Relaxed structures from a DFT study of these cases:
- Sn in place of one Ti atom 1.0 Å below the Si-terminated C54-TiSi2(111) surface; axes a < b < c
- Sn in place of one Ti atom 1.8 Å below the Si-terminated C54-TiSi2(111) surface; axes a < b < c
- Sn in place of one Ti atom 4.7 Å below the Si-terminated C54-TiSi2(111) surface; axes a < b < c

They can include metastable forms, forms that only their symmetry keeps from distorting, and reference structures, such as a clean host or a free molecule. Many lattices were held, and may come from another functional. Learned potentials proposed many of the starting structures, and made any amorphous part.

A slab (36 Si, 1 Sn and 17 Ti atoms), relaxed in rev-vdW-DF2 with the first 15 atoms held:
54
Lattice="7.6399 0 0 -3.5942 8.9087 0 0 0 24.4" pbc="T T F"
Si 1.923 2.756 5.5
Si -1.822 5.725 5.5
Si 2.073 8.695 5.5
Si 4.988 2.775 6.434
Si 1.243 5.744 6.434
Si -2.502 8.714 6.434
Ti 3.425 0.784 6.756
Ti -0.319 3.754 6.756
Ti 3.576 6.724 6.756
Ti 6.49 0.804 7.689
Ti 2.746 3.773 7.689
Ti -0.999 6.743 7.689
Si 1.183 1.783 8.011
Si 5.079 4.752 8.011
Si 1.334 7.722 8.011
Si 4.262 1.827 8.927
Si 0.519 4.795 8.922
Si 4.407 7.781 8.929
Si -1.097 2.854 9.214
Si 2.792 5.832 9.209
Si -0.946 8.807 9.21
Si 1.947 2.841 10.141
Si -1.794 5.817 10.133
Si 2.102 8.798 10.145
Ti 0.396 0.861 10.544
Ti 4.281 3.841 10.488
Ti 0.538 6.803 10.496
Ti 3.433 0.898 11.433
Ti -0.306 3.868 11.416
Ti 3.584 6.867 11.414
Si 5.786 1.817 11.728
Si 2.034 4.819 11.695
Si -1.723 7.779 11.674
Si 5.145 4.901 12.683
Si 1.41 7.872 12.689
Si 1.249 1.938 12.752
Si 3.528 2.986 12.929
Si -0.23 5.918 12.981
Si 3.737 8.882 13.131
Si -1.11 3.019 13.7
Si 2.826 5.943 13.677
Si -0.926 8.794 13.73
Ti 4.93 0.986 14.332
Ti 1.26 4.009 14.324
Ti -2.47 6.851 14.375
Ti 4.406 3.973 15.106
Ti 0.688 6.964 15.11
Si 2.644 2.082 15.244
Si 3.069 8.22 15.429
Si -0.91 5.059 15.552
Si -0.954 2.696 16.002
Si 2.891 5.846 16.025
Si -0.742 8.789 16.122
Sn 0.45 0.684 17.263

A slab (36 Si, 1 Sn and 17 Ti atoms), relaxed in rev-vdW-DF2 with the first 15 atoms held:
54
Lattice="7.6399 0 0 -3.5942 8.9087 0 0 0 24.4" pbc="T T F"
Si 1.923 2.756 5.5
Si -1.822 5.725 5.5
Si 2.073 8.695 5.5
Si 4.988 2.775 6.434
Si 1.243 5.744 6.434
Si -2.502 8.714 6.434
Ti 3.425 0.784 6.756
Ti -0.319 3.754 6.756
Ti 3.576 6.724 6.756
Ti 6.49 0.804 7.689
Ti 2.746 3.773 7.689
Ti -0.999 6.743 7.689
Si 1.183 1.783 8.011
Si 5.079 4.752 8.011
Si 1.334 7.722 8.011
Si 4.254 1.834 8.929
Si 0.509 4.793 8.934
Si 4.415 7.766 8.928
Si -1.101 2.856 9.224
Si 2.788 5.826 9.214
Si -0.95 8.791 9.212
Si 1.946 2.87 10.145
Si 2.105 8.792 10.129
Si -1.806 5.832 10.15
Ti 0.404 0.868 10.515
Ti 4.289 3.838 10.524
Ti 0.542 6.801 10.51
Ti 3.428 0.919 11.399
Ti -0.313 3.869 11.442
Ti 3.573 6.871 11.412
Si 5.79 1.825 11.69
Si -1.721 7.782 11.739
Si 2.056 4.81 11.762
Si 1.283 1.918 12.741
Si 5.144 4.861 12.736
Si 1.342 7.977 12.7
Si 3.486 2.985 12.997
Si -0.216 5.948 12.982
Si 3.722 8.889 12.992
Si -0.891 8.894 13.741
Si -1.043 2.916 13.789
Si 2.787 6.076 13.752
Ti 1.279 4.019 14.289
Ti -2.45 6.889 14.296
Ti 0.68 7.114 15.14
Ti 0.556 1.029 15.16
Ti 4.448 3.926 15.203
Sn 4.972 1.084 15.423
Si -0.91 5.214 15.522
Si 3.159 7.919 15.634
Si 2.543 2.39 15.866
Si 2.754 5.602 16.101
Si -1.134 8.633 16.147
Si -0.644 3.026 16.207

A slab (36 Si, 1 Sn and 17 Ti atoms), relaxed in rev-vdW-DF2 with the first 15 atoms held:
54
Lattice="7.6399 0 0 -3.5942 8.9087 0 0 0 24.4" pbc="T T F"
Si 1.923 2.756 5.5
Si -1.822 5.725 5.5
Si 2.073 8.695 5.5
Si 4.988 2.775 6.434
Si 1.243 5.744 6.434
Si -2.502 8.714 6.434
Ti 3.425 0.784 6.756
Ti -0.319 3.754 6.756
Ti 3.576 6.724 6.756
Ti 6.49 0.804 7.689
Ti 2.746 3.773 7.689
Ti -0.999 6.743 7.689
Si 1.183 1.783 8.011
Si 5.079 4.752 8.011
Si 1.334 7.722 8.011
Si 4.257 1.832 8.929
Si 0.51 4.8 8.938
Si 4.415 7.764 8.929
Si -1.102 2.859 9.22
Si 2.792 5.83 9.215
Si -0.947 8.788 9.212
Si 1.947 2.86 10.132
Si 2.102 8.786 10.135
Si -1.8 5.835 10.15
Ti 0.4 0.863 10.51
Ti 4.287 3.836 10.517
Ti 0.547 6.807 10.531
Ti 3.435 0.902 11.396
Ti -0.32 3.868 11.444
Ti 3.571 6.866 11.423
Si 5.785 1.831 11.671
Si 2.04 4.795 11.732
Si -1.719 7.783 11.754
Si 1.273 1.936 12.708
Si 5.17 4.856 12.729
Si 1.375 7.963 12.788
Si 7.306 0.016 12.965
Si 3.529 2.962 12.977
Si -0.216 5.915 12.997
Si 2.842 5.907 13.725
Si -1.106 2.832 13.786
Si -0.794 8.876 13.768
Ti -2.481 6.9 14.313
Ti 1.276 3.947 14.353
Ti 0.517 1.022 15.152
Ti 4.451 3.921 15.179
Ti 0.652 6.992 15.159
Si 2.928 8.037 15.315
Si 2.846 1.993 15.363
Si -0.954 5.172 15.491
Si 2.806 5.675 16.08
Si -1.175 8.518 16.134
Si -0.776 2.965 16.163
Sn 5.022 0.911 16.937

A slab (36 Si, 1 Sn and 17 Ti atoms), relaxed in rev-vdW-DF2 with the first 15 atoms held:
54
Lattice="7.6399 0 0 -3.5942 8.9087 0 0 0 24.4" pbc="T T F"
Si 1.923 2.756 5.5
Si -1.822 5.725 5.5
Si 2.073 8.695 5.5
Si 4.988 2.775 6.434
Si 1.243 5.744 6.434
Si -2.502 8.714 6.434
Ti 3.425 0.784 6.756
Ti -0.319 3.754 6.756
Ti 3.576 6.724 6.756
Ti 6.49 0.804 7.689
Ti 2.746 3.773 7.689
Ti -0.999 6.743 7.689
Si 1.183 1.783 8.011
Si 5.079 4.752 8.011
Si 1.334 7.722 8.011
Si 4.352 1.954 8.771
Si 0.515 4.85 8.929
Si 4.428 7.719 8.958
Si -1.048 8.821 9.021
Si 2.822 5.805 9.249
Si -1.05 2.856 9.26
Si 1.833 3.048 10.07
Si 2.279 8.699 10.086
Si -1.791 5.836 10.152
Ti 0.436 0.887 10.545
Ti 4.314 3.789 10.582
Ti 0.586 6.836 10.591
Sn 3.436 0.912 11.315
Ti -0.258 3.939 11.456
Ti 3.637 6.835 11.463
Si 2.111 4.797 11.815
Si 5.984 1.84 11.89
Si -1.664 7.604 11.902
Si 1.132 2.013 12.799
Si 5.249 4.912 12.781
Si 1.577 7.763 12.879
Si 3.774 8.863 13.042
Si 3.583 3.1 13.102
Si -0.116 5.926 13.096
Si 2.978 5.925 13.845
Si -0.968 3.09 13.85
Si -0.733 8.891 14.02
Ti -2.324 6.941 14.433
Ti 5.213 1.009 14.477
Ti 1.421 3.945 14.484
Ti 0.623 1.018 15.181
Ti 4.529 4.012 15.238
Ti 0.761 6.999 15.251
Si 2.957 2.034 15.528
Si -0.806 5.105 15.622
Si 3.098 8.036 15.587
Si -0.933 2.752 16.188
Si 2.904 5.711 16.207
Si -0.915 8.62 16.384
